Relaxed structures: amorphous SiO2/HfO2 with an oxide layer of 50% Nd and 50% Sm

Each slab has the added oxide between SiO2 below and HfO2 above. Learned potentials melted, quenched and relaxed it. DFT then relaxed only its middle, for up to 12 steps.

A slab (Hf24Nd4O108Si24Sm4), relaxed in r2SCAN:
164
Lattice="10.5 0 0 0 10.5 0 0 0 29" pbc="T T F"
O 7.549 8.555 5.034
O 9.002 6.321 5.216
O 10.416 8.448 5.171
O 5.518 10.246 5.379
O 6.22 2.295 5.566
Si 8.935 7.883 5.575
O 3.552 1.296 5.676
O 8.865 1.651 5.759
O 2.024 6.709 5.828
O 2.268 9.375 5.787
O 0.997 1.225 5.904
O 8.237 4.099 6.026
O 0.493 4.634 5.974
Si 5.123 1.172 6.056
Si 1.264 8.144 6.075
Si 6.49 9.203 6.113
Si 9.44 5.14 6.244
Si 2.34 0.419 6.31
Si 7.66 2.62 6.278
Si 10.136 1.412 6.729
Si 1.809 5.321 6.695
O 3.163 4.462 6.997
O 5.609 8.139 6.969
O 8.773 8.165 7.184
O 7.305 10.165 7.162
O 9.89 0.076 7.607
O 0.75 8.021 7.624
O 5.156 1.197 7.694
O 9.471 5.821 7.721
O 10.246 2.674 7.758
O 2.434 0.303 7.92
O 7.465 2.416 7.882
Si 8.641 9.618 7.886
O 1.423 5.681 8.248
O 5.323 3.706 8.394
Si 4.047 4.688 8.389
O 4.529 6.225 8.4
Si 0.167 6.698 8.42
Si 5.025 7.752 8.445
Si 6.013 2.256 8.591
O 3.753 8.69 8.861
Si 9.096 2.723 9.009
Si 3.021 10.079 9.301
O 8.624 9.335 9.471
O 8.718 4.074 9.629
O 6.122 7.81 9.585
O 8.797 1.348 9.744
O 3.256 4.238 9.716
O 10.207 7.005 9.908
O 6.186 1.99 10.114
Nd 7.756 6.204 10.129
O 4.173 0.383 10.18
O 1.763 9.775 10.258
Si 8.327 0.003 10.581
O 6.745 10.205 10.88
Si 5.525 0.781 10.991
Si 3.379 4.399 11.364
O 6.357 5.901 11.642
Si 10.408 6.801 11.581
O 0.378 5.252 11.692
O 3.298 5.945 11.712
O 4.755 3.651 11.813
Sm 4.755 7.543 11.765
O 9.157 0.056 11.914
Si 1.775 9.384 11.894
O 10.386 2.485 11.997
O 2.224 3.542 12.126
O 8.896 6.865 12.122
O 0.867 7.997 12.063
O 3.272 9.14 12.333
O 5.514 1.262 12.515
Si 0.679 3.845 12.515
O 1.079 0.125 12.668
Si 10.218 1.013 12.771
Si 5.434 2.86 13.056
O 6.874 3.519 13.44
Sm 7.103 5.924 13.749
O 5.425 7.366 13.789
O 0.3 4.12 14.055
O 9.647 1.265 14.217
O 4.483 2.663 14.318
Sm 8.489 2.925 15.073
O 8.618 5.383 15.531
Nd 4.937 0.467 15.598
O 6.008 5.419 15.763
Nd 0.401 5.674 15.754
Nd 4.589 7.425 15.928
O 6.772 1.933 15.996
O 6.254 9.063 16.115
O 3.058 9.201 16.146
Sm 4.299 3.861 16.184
O 2.789 5.679 16.273
O 3.444 1.733 16.701
Hf 7.492 5.529 17.316
O 8.484 3.562 17.419
O 8.503 7.413 17.501
O 0.568 4.338 17.583
O 0.741 7.244 17.662
O 8.398 0.223 17.78
O 0.764 0.302 17.793
O 6.019 7.037 17.849
Hf 1.939 9.031 17.766
O 5.833 0.394 17.858
O 5.891 3.794 17.903
Hf 7.209 9.012 17.872
Hf 7.251 1.996 18.051
O 3.059 3.79 18.176
Hf 2.272 1.751 18.323
Hf 2.171 5.652 18.372
O 3.286 7.535 18.356
O 3.089 10.327 18.789
O 8.745 5.506 19.15
Hf 9.889 3.825 19.22
Hf 9.851 0.233 19.308
Hf 9.823 7.32 19.278
Hf 4.822 0.377 19.536
O 8.816 2.064 19.46
Hf 4.685 3.803 19.53
Hf 4.911 7.069 19.518
O 8.695 8.983 19.552
O 5.852 8.993 19.747
O 3.628 2.021 19.792
O 0.814 2.153 19.765
O 3.571 5.53 19.818
O 0.755 8.963 19.754
O 6.129 2.039 19.88
O 0.754 5.575 19.867
O 6.057 5.463 19.973
O 10.14 0.276 21.542
O 10.136 3.784 21.543
O 10.137 7.277 21.542
O 4.889 0.278 21.55
O 4.884 3.781 21.552
O 4.886 7.278 21.552
O 2.167 0.273 21.741
O 7.414 0.275 21.743
O 2.164 3.772 21.744
O 7.411 3.777 21.747
O 2.164 7.272 21.746
O 7.413 7.275 21.748
Hf 1.054 2.022 22.026
Hf 6.301 2.025 22.036
Hf 1.051 5.523 22.029
Hf 6.299 5.527 22.038
Hf 1.054 9.022 22.027
Hf 6.302 9.026 22.036
Hf 3.636 0.272 23.134
Hf 8.89 0.274 23.128
Hf 3.635 3.772 23.137
Hf 8.889 3.776 23.13
Hf 3.636 7.272 23.137
Hf 8.89 7.274 23.131
O 4.932 2.026 23.508
O 10.184 2.028 23.496
O 4.93 5.527 23.511
O 10.182 5.528 23.503
O 4.932 9.024 23.507
O 10.184 9.024 23.498
O 2.49 2.021 23.558
O 7.745 2.025 23.557
O 2.489 5.52 23.559
O 7.742 5.525 23.561
O 2.49 9.024 23.558
O 7.744 9.027 23.558

A slab (Hf24Nd4O108Si24Sm4), relaxed in r2SCAN:
164
Lattice="10.5 0 0 0 10.5 0 0 0 29" pbc="T T F"
O 5.884 4.93 5.035
O 6.747 2.186 5.122
O 7.482 9.965 5.188
O 4.007 6.961 5.32
O 6.456 7.503 5.333
O 4.28 2.982 5.484
O 2.08 8.963 5.528
O 2.395 1.121 5.604
Si 5.82 3.424 5.691
O 1.711 3.65 5.688
O 1.597 6.34 5.657
Si 5.43 6.338 5.763
Si 7.099 0.85 5.988
Si 2.645 7.499 6.009
O 8.898 7.745 6.046
Si 7.484 8.54 5.999
Si 2.865 2.581 6.124
O 9.919 5.189 6.107
Si 1.023 4.974 6.299
Si 1.762 10.338 6.358
O 0.201 0.15 6.688
O 5.765 0.5 6.888
Si 9.241 6.435 6.936
O 8.332 1.097 7.008
O 6.34 3.605 7.232
O 5.428 6.012 7.378
O 7.07 8.876 7.547
O 7.943 5.783 7.628
O 2.886 7.628 7.614
O 3.097 2.569 7.724
Si 9.657 0.679 7.818
O 2.472 10.2 7.802
O 1.308 4.886 7.901
Si 6.574 5.019 8.015
O 10.321 6.966 8.058
Si 6.027 9.979 8.138
Si 3.154 8.936 8.536
O 10.076 2.051 8.613
O 4.735 9.194 8.666
O 9.348 9.944 8.797
Si 0.598 5.868 8.997
Si 3.404 2.45 9.266
O 6.83 0.152 9.351
O 6.284 4.928 9.607
O 3.75 3.974 9.72
O 9.959 5.035 9.734
O 2.073 1.768 9.865
O 4.55 1.53 9.996
O 2.531 8.821 9.977
Si 8.22 10.065 9.974
O 1.539 6.495 10.169
Si 9.754 2.081 10.295
Si 4.984 4.502 10.629
O 8.84 0.819 10.817
O 7.902 8.772 10.808
O 8.838 3.268 10.936
Si 1.516 7.977 10.894
Sm 6.546 7.009 11.192
O 0.062 8.483 11.204
Si 9.419 4.803 11.262
O 4.637 5.821 11.426
Si 1.978 1.467 11.453
O 0.4 1.91 11.537
Si 4.769 1.877 11.623
O 5.549 3.303 11.57
O 8.399 5.964 11.692
O 2.259 10.483 11.957
O 3.205 2.306 12.162
O 0.14 4.606 12.264
O 2.294 7.912 12.377
O 5.427 0.736 12.48
Nd 9.144 8.367 12.996
O 6.615 7.978 13.115
Si 2.351 9.405 13.194
Nd 9.025 1.781 13.338
Sm 1.639 5.709 13.294
O 7.928 10.305 13.522
Hf 6.038 9.713 13.786
O 8.108 3.643 13.947
O 3.757 9.399 13.986
O 0.954 9.638 13.969
O 10.427 6.808 14.299
O 1.904 4.348 14.882
O 0.005 1.823 15.012
O 5.625 3.229 14.979
Si 7.151 3.629 15.27
Sm 3.523 2.957 15.538
O 6.126 9.407 15.712
Hf 0.68 0.149 15.894
O 9.343 9.396 15.943
O 2.596 0.93 16.036
O 7.428 5.081 15.971
Nd 10.274 4.033 16.125
O 7.951 2.529 16.247
Hf 10.431 7.545 16.154
O 1.529 8.715 16.435
Nd 3.807 9.274 16.574
O 0.719 6.074 17.132
O 8.7 7.173 17.167
Hf 7.652 8.986 17.259
O 3.634 3.204 17.696
O 0.92 3.169 17.801
O 0.692 0.462 17.855
Hf 7.409 5.611 17.901
O 6.348 7.427 17.879
O 6.534 0.397 17.968
O 6.244 3.831 18.024
Hf 7.459 2.182 18.223
O 8.959 4.387 18.315
O 3.667 7.863 18.329
O 3.634 0.09 18.36
Hf 2.386 1.735 18.426
O 8.736 9.539 18.776
Sm 1.722 6.989 19.038
O 9.071 1.873 19.307
Hf 10.397 3.591 19.517
Hf 4.734 3.815 19.463
O 3.768 5.554 19.537
Hf 5.102 7.181 19.52
Hf 10.218 0.032 19.565
Hf 5.155 0.393 19.584
O 3.75 2.05 19.912
O 6.391 5.556 19.863
O 1.05 1.877 20.033
O 6.288 2.086 19.972
O 0.926 5.206 20.041
O 0.987 9.008 19.978
O 5.867 9.032 20.031
O 5.014 0.217 21.662
O 10.262 0.219 21.66
O 5.01 3.706 21.664
O 10.259 3.707 21.67
O 5.012 7.207 21.658
O 10.261 7.205 21.66
O 2.283 7.203 21.849
O 2.287 0.209 21.851
O 7.537 0.213 21.858
O 2.283 3.705 21.864
O 7.534 3.71 21.867
O 7.534 7.211 21.855
Hf 1.167 5.454 22.149
Hf 6.419 5.459 22.147
Hf 1.171 8.957 22.137
Hf 6.422 8.961 22.145
Hf 1.167 1.957 22.15
Hf 6.419 1.96 22.152
Hf 3.753 0.206 23.241
Hf 9.006 0.21 23.245
Hf 3.754 3.704 23.247
Hf 3.752 7.204 23.237
Hf 9.003 7.21 23.242
Hf 9.003 3.709 23.253
O 5.043 1.958 23.621
O 10.295 1.956 23.624
O 5.043 5.458 23.613
O 10.293 5.461 23.621
O 5.043 8.957 23.609
O 10.295 8.961 23.604
O 2.603 1.952 23.676
O 7.855 1.959 23.681
O 2.604 5.459 23.673
O 7.853 5.465 23.675
O 2.604 8.954 23.662
O 7.856 8.96 23.673

A slab (Hf24Nd4O108Si24Sm4), relaxed in r2SCAN:
164
Lattice="10.5 0 0 0 10.5 0 0 0 29" pbc="T T F"
O 0.84 8.941 5.025
O 9.098 7.178 5.267
O 5.346 7.885 5.344
O 3.725 9.862 5.288
O 8.989 4.465 5.529
O 6.382 10.398 5.479
O 1.665 0.791 5.592
O 8.192 1.866 5.684
O 4.191 5.452 5.72
O 6.791 5.821 5.745
Si 2.143 9.735 5.729
O 2.261 3.598 5.756
Si 9.937 8.491 5.804
Si 5.168 9.394 5.912
O 8.937 9.77 5.893
Si 8.383 5.905 6.014
Si 5.375 6.476 6.142
Si 7.77 0.373 6.192
Si 1.586 2.216 6.354
Si 9.028 3.075 6.381
Si 2.922 4.879 6.548
O 0.037 2.566 6.56
O 1.899 6.135 6.787
O 2.336 8.826 7.09
O 10.449 7.977 7.258
O 5.347 9.317 7.54
O 8.534 5.994 7.639
Si 1.474 7.513 7.567
O 2.355 1.893 7.74
O 5.153 6.781 7.74
O 7.542 0.557 7.788
O 8.458 3.424 7.879
O 3.437 4.273 7.979
O 10.156 1.057 8.741
Si 8.52 4.809 8.749
Si 5.214 8.133 8.655
Si 2.932 2.97 8.794
Si 8.538 0.8 9.067
O 1.549 7.387 9.191
O 3.981 8.766 9.463
O 2.129 0.17 9.567
O 4.203 2.446 9.569
O 9.807 4.911 9.664
Si 0.931 1.248 9.751
O 1.573 2.8 9.828
O 7.218 4.522 9.763
O 6.268 7.726 9.846
O 7.909 1.983 9.898
O 8.581 10.093 10.159
Si 3.245 9.828 10.393
Si 7.353 3.228 10.751
Si 1.261 7.733 10.767
O 10.409 8.602 11.012
Si 4.404 2.042 11.128
O 4.249 0.374 11.161
O 0.291 0.84 11.213
O 5.966 2.501 11.338
Si 9.712 10.017 11.34
Si 6.024 7.313 11.428
O 2.409 8.816 11.365
Nd 0.058 4.429 11.691
O 1.359 6.461 11.724
O 4.548 6.855 11.78
O 8.343 3.323 12.015
O 7.108 6.228 12.066
O 3.411 2.699 12.154
O 6.355 8.718 12.295
O 9.156 10.396 12.79
Nd 7.165 1.161 13.12
O 9.439 5.729 13.297
Nd 3.104 7.502 13.409
Si 7.864 6.007 13.51
O 0.723 3.341 13.773
Si 6.461 8.514 13.912
O 1.313 9.382 13.942
Sm 0.383 1.104 14.033
O 5.699 2.709 13.981
Sm 3.461 3.473 14.262
O 7.653 7.45 14.298
O 2.58 5.564 14.386
O 7.251 4.992 14.632
O 5.135 7.861 14.573
O 6.84 9.898 14.594
Sm 0.418 5.314 14.981
O 8.065 1.859 15.128
O 2.477 1.675 15.283
Hf 6.66 3.287 15.53
Si 1.172 9.106 15.531
O 0.525 7.627 15.857
O 5.237 1.071 16.125
O 2.688 9.298 16.102
O 0.148 10.371 16.06
O 4.857 4.071 16.184
Hf 3.422 0.662 16.633
Nd 6.282 7.134 16.598
Sm 7.122 0.152 16.756
O 9.725 5.057 16.831
O 8.255 8.063 17.1
O 6.717 2.511 17.748
Hf 9.951 7.267 17.687
O 5.641 9.136 17.749
O 6.576 5.336 17.916
Hf 10.495 0.423 18.049
O 2.064 0.305 18.155
O 3.653 2.293 18.235
O 0.592 2.399 18.185
Hf 5.05 3.796 18.159
O 1.18 5.844 18.2
O 0.283 8.936 18.413
O 8.612 0.799 18.505
Hf 10.339 4.275 18.599
O 3.985 5.155 18.986
O 9.182 6.174 19.203
O 3.503 7.868 19.41
Hf 2.244 1.9 19.616
Hf 7.446 2.076 19.635
O 8.721 3.686 19.628
Hf 7.375 5.592 19.729
Hf 2.41 5.954 19.746
Hf 2.004 9.183 19.71
Hf 5.18 9.152 19.664
O 3.606 10.499 19.994
O 6.281 0.401 20.125
O 6.174 3.774 20.105
O 1.379 3.933 20.096
O 6.254 7.339 20.138
O 0.809 0.467 20.19
O 1.098 7.436 20.314
O 2.245 2.117 21.843
O 7.494 2.128 21.835
O 2.247 5.623 21.842
O 7.497 5.614 21.834
O 2.243 9.12 21.843
O 7.492 9.116 21.834
O 4.967 2.122 22.029
O 10.22 2.122 22.029
O 4.97 5.62 22.027
O 10.223 5.622 22.034
O 4.966 9.122 22.03
O 10.217 9.122 22.029
Hf 0.837 0.371 22.325
Hf 6.083 0.371 22.318
Hf 0.84 3.871 22.325
Hf 6.091 3.871 22.32
Hf 0.839 7.372 22.327
Hf 6.086 7.371 22.317
Hf 3.505 2.119 23.425
Hf 8.752 2.121 23.419
Hf 3.507 5.619 23.423
Hf 8.752 5.619 23.421
Hf 3.502 9.119 23.426
Hf 8.75 9.119 23.418
O 2.211 0.37 23.797
O 4.653 0.371 23.85
O 7.46 0.372 23.783
O 9.9 0.37 23.847
O 2.216 3.872 23.795
O 4.658 3.87 23.848
O 7.463 3.873 23.796
O 9.905 3.869 23.849
O 2.213 7.372 23.798
O 4.656 7.369 23.846
O 7.461 7.368 23.787
O 9.902 7.372 23.85

A slab (Hf24Nd4O108Si24Sm4), relaxed in r2SCAN:
164
Lattice="10.5 0 0 0 10.5 0 0 0 30" pbc="T T F"
O 9.739 0.756 5.484
O 1.187 9.284 5.614
O 9.006 8.667 5.812
O 8.738 3.546 5.911
O 8.251 6.157 5.896
Si 10.173 9.781 6.07
O 3.973 8.956 6.213
O 6.047 0.08 6.329
O 2.245 6.961 6.271
Si 9.345 2.083 6.395
O 5.645 2.652 6.421
O 3.972 4.904 6.42
O 6.487 8.022 6.482
Si 2.411 8.58 6.486
Si 8.047 7.609 6.609
Si 8.325 4.835 6.833
O 3.032 2.526 6.939
Si 5.438 9.182 6.889
Si 6.451 1.424 7.133
O 0.265 2.458 7.061
Si 4.377 3.445 7.052
Si 2.793 5.747 7.199
O 8.058 1.578 7.255
Si 1.647 2.975 7.693
O 1.712 4.614 7.671
O 6.914 4.845 7.679
O 10.213 9.863 7.691
O 9.506 5.06 7.945
O 2.159 9.079 8.022
O 8.411 7.379 8.218
O 3.34 6.514 8.512
O 5.422 9.258 8.532
O 4.755 3.789 8.613
O 0.404 7.352 8.615
Si 0.667 8.96 8.635
O 5.941 1.275 8.666
Si 9.608 6.411 8.844
O 1.731 2.239 9.123
Si 6.05 4.673 9.06
Si 6.012 10.383 9.55
O 5.541 6 9.814
O 7.201 3.958 9.968
Si 4.018 6.612 9.981
O 0.514 9.546 10.088
O 9.728 3.066 10.23
O 7.453 9.821 10.171
O 9.276 5.755 10.319
Si 0.82 2.679 10.471
O 3.991 8.062 10.602
Si 8.645 4.238 10.657
O 5.179 0.293 10.882
O 3.224 5.619 10.998
O 1.288 3.999 11.278
O 1.03 1.349 11.366
Si 0.456 10.351 11.47
Si 8.1 9.614 11.674
O 9.394 0.083 11.871
Si 2.142 5.123 12.062
O 8.213 4.234 12.238
O 8.644 8.158 12.199
Si 5.765 0.687 12.366
O 6.346 2.185 12.49
O 1.177 9.384 12.53
Sm 3.533 8.764 12.602
O 6.947 10.098 12.705
O 1.37 6.423 12.779
O 4.528 0.233 13.287
Si 7.484 3.119 13.281
O 2.91 4.391 13.303
Hf 10.26 7.767 13.434
O 4.754 7.146 13.584
Sm 6.91 6.322 13.826
O 8.607 2.205 13.889
O 1.62 2.083 14.121
O 6.695 4.106 14.306
O 9.187 6.608 14.508
Si 2.558 3.29 14.552
Sm 10.237 1.071 14.794
Sm 2.957 6.356 14.884
O 10.318 9.155 14.871
O 2.719 8.739 14.973
O 3.976 2.708 15.077
Nd 3.844 0.422 15.431
O 1.961 4.335 15.627
O 6.873 6.589 15.969
O 1.223 6.918 16.386
Hf 1.211 8.875 16.433
O 1.77 0.473 16.46
O 4.332 5.673 16.513
O 9.107 1.154 16.648
Nd 5.656 3.604 16.569
O 5.606 1.2 16.84
O 5.195 9.167 16.934
Nd 9.004 6.684 17.066
Hf 5.474 7.197 17.33
O 9.91 8.946 17.816
Nd 2.205 4.878 17.856
Si 5.569 10.486 17.905
O 7.187 4.286 18.107
O 1.14 2.724 18.191
O 3.901 3.277 18.259
O 10.398 5.349 18.275
O 2.041 9.165 18.298
Hf 8.938 0.48 18.382
Hf 2.154 0.838 18.473
O 7.061 7.311 18.52
O 7.033 10.113 18.567
O 4.158 0.101 18.783
O 4.108 7.084 18.805
O 0.327 0.512 19.246
O 8.913 2.15 19.506
O 6.032 1.931 19.706
Hf 0.326 8.9 19.802
Hf 7.333 3.49 19.867
Hf 3.551 8.574 19.933
Hf 0.433 2.663 20.033
O 1.541 7.241 19.96
O 9.252 7.383 19.984
Hf 4.298 2.74 20.102
Hf 0.05 5.882 20.14
Hf 7.382 8.533 20.055
O 2.374 1.861 20.246
O 1.576 4.434 20.404
O 5.476 9.1 20.511
O 8.927 9.802 20.458
O 5.494 4.325 20.575
O 9.104 4.461 20.604
O 2.033 9.74 20.641
O 0.227 3.141 22.184
O 3.752 3.142 22.187
O 7.24 3.139 22.19
O 0.242 8.392 22.183
O 3.762 8.394 22.18
O 7.252 8.391 22.185
O 0.243 0.42 22.376
O 3.747 0.421 22.374
O 7.246 0.421 22.382
O 0.244 5.667 22.383
O 3.75 5.668 22.383
O 7.246 5.67 22.389
Hf 1.994 4.561 22.667
Hf 5.497 4.556 22.676
Hf 8.992 4.555 22.673
Hf 1.996 9.81 22.66
Hf 5.498 9.806 22.664
Hf 8.993 9.806 22.666
Hf 0.239 1.893 23.767
Hf 3.744 1.892 23.768
Hf 7.242 1.893 23.775
Hf 0.248 7.144 23.769
Hf 3.753 7.147 23.768
Hf 7.25 7.146 23.775
O 1.986 3.191 24.134
O 2.003 8.444 24.132
O 5.503 8.443 24.143
O 8.998 8.442 24.145
O 5.489 0.746 24.191
O 8.994 0.747 24.193
O 1.993 0.752 24.186
O 5.491 3.189 24.153
O 8.985 3.19 24.151
O 1.999 6.005 24.192
O 5.497 6.001 24.2
O 9.001 5.999 24.197

A slab (Hf24Nd4O108Si24Sm4), relaxed in r2SCAN:
164
Lattice="10.5 0 0 0 10.5 0 0 0 29" pbc="T T F"
O 8.508 2.124 5.247
O 0.157 7.94 5.215
O 2.84 7.321 5.298
O 8 7.351 5.258
O 0.565 1.267 5.402
O 2.162 9.77 5.412
O 5.884 2.443 5.487
O 5.411 6.386 5.462
O 3.276 1.653 5.618
O 7.429 4.682 5.616
O 9.048 9.944 5.613
Si 1.643 8.293 5.795
Si 9.534 1 5.88
Si 7.337 3.072 5.921
Si 6.974 6.236 5.934
Si 9.2 8.319 5.864
Si 1.981 0.748 6.027
Si 3.934 6.487 6.157
Si 4.66 1.943 6.437
O 3.195 5.057 6.382
O 4.979 0.571 7.252
O 1.437 8.235 7.391
O 9.583 1.3 7.484
O 7.467 2.858 7.529
O 4.41 3.12 7.526
O 7.012 6.582 7.535
O 9.196 7.953 7.467
O 4.149 7.168 7.598
O 1.915 0.639 7.673
Si 3.121 4.091 7.67
O 1.792 3.168 7.802
O 7.395 0.229 8.099
Si 8.22 1.629 8.287
Si 5.835 0.018 8.505
Si 8.152 7.243 8.495
O 5.709 8.923 8.609
Si 1.863 1.843 8.764
Si 4.43 8.045 8.898
Si 1.718 8.409 8.961
O 3.27 4.838 9.1
O 8.902 5.939 9.136
O 3.19 9.068 9.153
O 3.11 1.645 9.72
O 0.574 1.931 9.73
O 1.802 6.943 9.667
O 7.803 8.133 9.791
O 5.536 0.681 9.907
O 8.274 1.968 9.876
O 0.646 9.238 9.853
Si 3.079 6.045 10.143
O 4.437 6.98 10.12
Si 9.146 5.391 10.626
Si 4.359 1.416 10.712
O 0.103 4.87 10.938
O 8.026 4.296 11.072
Si 0.627 2.031 11.328
Si 8.201 2.69 11.35
O 4.869 2.796 11.262
Si 8.159 8.127 11.378
Si 0.304 9.528 11.406
O 9.228 9.337 11.648
O 2.866 5.625 11.679
O 8.998 6.707 11.679
O 3.905 0.344 11.876
O 0.816 0.478 11.895
O 9.709 2.437 12.01
O 1.729 2.916 12.07
O 6.92 8.205 12.344
O 1.086 8.481 12.445
O 7.234 2.205 12.517
Sm 3.913 3.937 12.794
Nd 0.829 5.855 12.796
Si 3.861 0.433 13.479
O 3.387 1.899 13.974
Si 1.537 8.813 14.012
O 2.802 9.82 14.125
O 5.022 5.267 14.242
Nd 6.306 7.065 14.172
O 5.214 10.461 14.243
Nd 1.1 2.682 14.276
O 2.226 4.575 14.31
Nd 6.807 1.661 14.637
O 10.048 4.548 14.612
O 1.841 7.351 14.592
O 0.334 9.501 14.817
O 8.276 0.187 15.481
Sm 3.343 6.047 15.653
O 4.78 7.783 15.652
O 7.777 6.335 15.841
Hf 8.987 4.784 16.178
Hf 9.972 0.024 16.26
O 0.852 1.57 16.302
O 5.067 1.725 16.264
O 7.947 3.073 16.284
Sm 4.364 9.852 16.389
O 9.823 6.308 17.648
O 2.259 6.125 17.686
Sm 7.835 7.712 17.69
O 2.35 8.913 17.729
O 9.809 9.058 17.724
O 6.24 9.348 17.693
Hf 4.474 2.517 17.908
O 2.601 3.504 17.879
O 9.792 3.777 17.923
O 9.48 1.208 17.971
O 6.101 3.888 17.96
Hf 0.861 2.381 18.219
Hf 0.925 7.5 18.233
O 3.39 0.843 18.255
Hf 7.745 2.415 18.35
O 5.969 1.468 18.794
O 7.737 6.072 19.237
O 4.386 6.106 19.337
Hf 2.665 5 19.401
Hf 2.61 9.974 19.429
O 0.962 0.829 19.489
Hf 9.639 5.09 19.489
Hf 6.293 10.131 19.523
Hf 9.628 10.261 19.525
Hf 5.981 5.038 19.564
O 8.002 0.88 19.835
O 0.873 6.177 19.791
O 0.868 3.625 19.925
O 7.995 3.627 19.934
O 0.847 8.799 19.927
O 7.963 8.858 19.87
O 4.334 3.594 19.95
O 4.439 9.237 19.968
O 2.654 4.789 21.613
O 6.152 4.795 21.61
O 9.653 4.789 21.608
O 2.655 10.037 21.612
O 6.153 10.044 21.608
O 9.65 10.04 21.609
O 2.652 2.26 21.804
O 6.152 2.267 21.802
O 9.653 2.263 21.804
O 2.652 7.51 21.806
O 6.152 7.517 21.809
O 9.653 7.512 21.799
Hf 0.904 3.377 22.094
Hf 4.402 3.38 22.094
Hf 7.903 3.381 22.091
Hf 0.903 8.626 22.091
Hf 4.401 8.629 22.096
Hf 7.903 8.631 22.092
Hf 2.652 0.79 23.196
Hf 6.152 0.794 23.192
Hf 9.651 0.792 23.194
Hf 2.652 6.04 23.197
Hf 6.152 6.044 23.197
Hf 9.652 6.043 23.191
O 0.902 1.938 23.623
O 4.402 1.94 23.62
O 7.901 1.941 23.617
O 0.902 4.747 23.565
O 4.403 4.748 23.569
O 7.903 4.749 23.565
O 0.899 7.189 23.62
O 4.4 7.19 23.624
O 7.905 7.191 23.619
O 0.901 9.996 23.562
O 4.403 9.998 23.569
O 7.902 9.999 23.567

A slab (Hf24Nd4O108Si24Sm4), relaxed in r2SCAN:
164
Lattice="10.5 0 0 0 10.5 0 0 0 30" pbc="T T F"
O 2.934 7.616 5.394
O 2.021 5.082 5.547
O 2.283 10.496 5.762
O 10.009 3.853 5.913
O 4.697 5.555 5.952
Si 3.159 6.142 6.078
O 1.854 2.555 6.167
O 7.084 4.106 6.168
Si 1.091 3.98 6.346
Si 2.674 8.983 6.276
O 6.705 0.15 6.526
Si 2.622 1.268 6.746
O 4.266 1.364 6.733
O 9.384 10.019 6.722
Si 8.585 3.684 6.759
Si 6.032 5.204 6.842
O 4.204 9.258 6.853
Si 5.177 0.056 7.133
O 8.49 2.088 7.103
O 6.965 6.523 7.095
O 1.292 8.655 7.107
Si 8.154 0.487 7.254
O 9.471 7.399 7.326
Si 10.236 8.835 7.518
O 2.877 6.383 7.665
O 1.141 4.42 7.912
O 8.774 4.814 7.939
Si 8.352 6.4 7.958
O 2.164 1.002 8.305
O 5.543 4.683 8.316
Si 2.068 5.465 8.728
O 5.476 10.496 8.695
O 8.065 0.122 8.832
O 4.771 2.512 9.056
O 10.206 9.215 9.099
Si 4.689 4.049 9.49
O 8.025 6.787 9.502
O 3.201 4.655 9.572
Si 5.127 1.126 9.772
O 1.167 6.277 9.775
Si 2.216 0.955 10.006
Si 9.123 10.054 9.961
O 10.007 4.227 10.27
O 3.764 0.8 10.545
O 9.666 0.833 10.698
O 6.43 1.366 10.731
O 1.605 2.302 10.725
O 1.661 10.092 10.701
O 5.353 4.243 10.934
Si 0.229 5.495 10.875
Sm 8.592 2.711 11.02
Si 8.352 7.321 11.013
O 8.472 8.937 10.955
O 9.662 6.509 11.527
O 1.384 4.781 11.935
Si 1.076 3.127 12.058
O 7.208 6.989 12.11
Si 1.808 9.307 12.119
O 1.307 7.818 12.193
Si 6.373 1.033 12.362
O 5.778 10.05 12.413
Si 5.651 3.841 12.495
O 10.075 3.028 12.626
O 7.246 3.925 12.631
O 3.399 8.977 12.556
O 5.289 2.204 12.802
Nd 3.049 6.429 12.935
O 7.83 1.175 12.952
O 1.92 2.428 13.319
O 1.243 10.315 13.314
O 4.561 4.544 13.437
Si 4.765 9.298 13.407
O 5.255 7.719 13.636
Si 6.92 7.31 13.695
Si 1.156 1.213 14.171
O 7.609 8.622 14.278
Nd 8.635 3.878 14.626
O 7.173 6.039 14.674
O 4.41 10.176 14.675
O 10.19 1.499 14.83
O 2.299 6.748 14.93
Sm 8.305 0.072 14.99
Nd 4.119 2.481 14.987
O 6.671 1.928 15.314
O 10.494 4.824 15.349
O 2.114 1.051 15.471
Nd 2.511 9.041 15.715
O 0.098 9.362 16.093
O 2.802 4.044 16.194
Hf 1.475 5.561 16.356
O 5.476 4.224 16.771
Sm 6.255 6.404 16.815
O 4.498 7.829 16.785
O 8.17 3.736 17.034
O 8.425 0.96 17.144
Sm 0.36 1.107 17.117
O 4.554 1.946 17.173
Hf 6.66 2.345 17.199
O 1.717 7.576 17.435
O 8.177 8.54 17.567
Hf 10.165 8.134 17.663
O 10.203 5.957 17.938
O 2.815 9.909 17.875
Hf 3.822 3.992 18.046
O 2.199 5.279 18.331
O 10.345 2.797 18.543
Hf 3.576 7.867 18.537
O 6.267 0.734 18.569
O 10.201 9.982 18.567
Hf 4.11 0.671 18.728
O 2.656 2.318 18.733
Hf 9.033 4.49 18.706
O 7.49 5.843 18.683
O 4.738 6.053 18.763
Hf 7.976 10.147 18.809
O 5.348 3.436 19.418
O 4.634 9.209 19.557
O 0.124 7.839 19.798
Hf 1.19 6.049 19.98
Hf 1.164 2.801 20.066
Hf 6.145 5.429 20.1
O 7.255 9.01 20.269
O 10.295 4.558 20.399
O 9.113 0.565 20.505
O 7.593 3.878 20.549
O 2.434 4.295 20.502
O 2.746 7.345 20.456
Hf 0.238 9.757 20.51
O 1.579 0.806 20.553
O 4.41 0.949 20.73
Hf 5.556 2.739 21.367
Hf 5.666 9.605 21.373
O 4.838 4.774 21.578
O 6.644 1.165 21.825
O 7.198 6.135 21.764
O 5.154 7.561 22.059
O 1.627 9.37 22.058
O 1.262 2.725 22.183
O 1.481 5.985 22.198
O 9.638 9.345 22.181
Hf 2.838 0.733 22.32
Hf 8.477 4.413 22.437
O 9.524 6.203 22.435
Hf 8.444 0.591 22.472
O 3.887 2.552 22.472
Hf 2.781 4.346 22.497
Hf 3.069 7.77 22.506
O 9.133 2.509 22.677
O 4.065 9.694 22.744
Hf 8.14 7.713 22.843
O 7.137 9.506 22.84
O 6.568 3.926 23.217
Hf 5.695 5.79 23.296
O 3.699 5.936 23.558
Hf 0.445 9.443 23.77
Hf 0.269 2.558 23.877
Hf 0.384 6.096 23.896
O 1.657 0.775 23.983
O 1.738 7.821 24.136
O 9.653 0.593 24.164
O 1.65 4.2 24.206
O 9.674 4.384 24.217
O 6.97 6.916 24.248
O 9.711 7.853 24.321
